Crystal record: Zr3CuGa5 (P-62m)

This crystal was derived from Zr3RhGa5 (P-62m; itself a constructed crystal) by replacing Rh by Cu.

Method
We optimised the atoms and lattice with plane-wave r2SCAN in our DFT code, keeping the symmetry. For comparison we relaxed it with PBEsol (our DFT code).

Computing times, on virtual CPUs of a shared AMD EPYC server
Method | k-points | One run
r2SCAN (our DFT code) | 6×6×8 | 84 s on 1 CPU
PBEsol (our DFT code) | 6×6×8 | 51 s on 1 CPU
LAK (VASP) | 6×6×8 | not given
HSE06 (our DFT code) | 6×6×8 | 51 s on 8 CPUs
One run is the wall time to compute the 9-atom cell from scratch, at fixed geometry with those k-points, plus any analysis of its bands, orbitals and charges, which differs between methods.

The resistivity is only the part that phonons cause in a perfect, ordered crystal, by the Boltzmann equation with harmonic phonons and no thermal expansion. In tests, half of 74 compounds measured 1.1 to 2 times r2SCAN's value, or 1.2 to 2.1 times PBEsol's, in part from their defects. A quarter measured more, carbides often several times as much, and a few about a third less than was computed. With a mean free path under about 3 nm a real metal's resistivity begins to saturate. That is left out, and may be why PBEsol puts titanium's and vanadium's about 25% high. Vanadium's is 60% high in r2SCAN, which makes its coupling too strong. The mean over directions is the inverse of the mean conductivity, and is near a polycrystal's value.

Structure
The crystal is hexagonal (P-62m). Its primitive cell in extended XYZ format, in Å:
9
Lattice="6.7582 0 0 -3.3791 5.8528 0 0 0 3.8797" pbc="T T T"
Ga 0 3.902 1.94
Ga 3.379 1.951 1.94
Ga 5.075 0 1.94
Ga 0.842 1.458 1.94
Ga -2.537 4.395 1.94
Zr 2.661 0 0
Zr 2.049 3.549 0
Zr -1.33 2.304 0
Cu 0 0 0

Properties
Property | Method and value
Formation energy (eV/atom) | r2SCAN gives −0.542, PBEsol gives −0.539
Volume per atom (Å³) | r2SCAN gives 17.05, PBEsol gives 16.70
Resistivity from phonons at 300 K (mean over directions), in μΩ cm | r2SCAN gives 115, PBEsol gives 114
Bulk modulus (GPa) | PBEsol gives 122

It has no band gap in r2SCAN, and the states at the Fermi level are mainly Zr d. It has none in HSE06 either.

Stability
At 0 K, r2SCAN finds no imaginary vibration in a supercell of 108 atoms.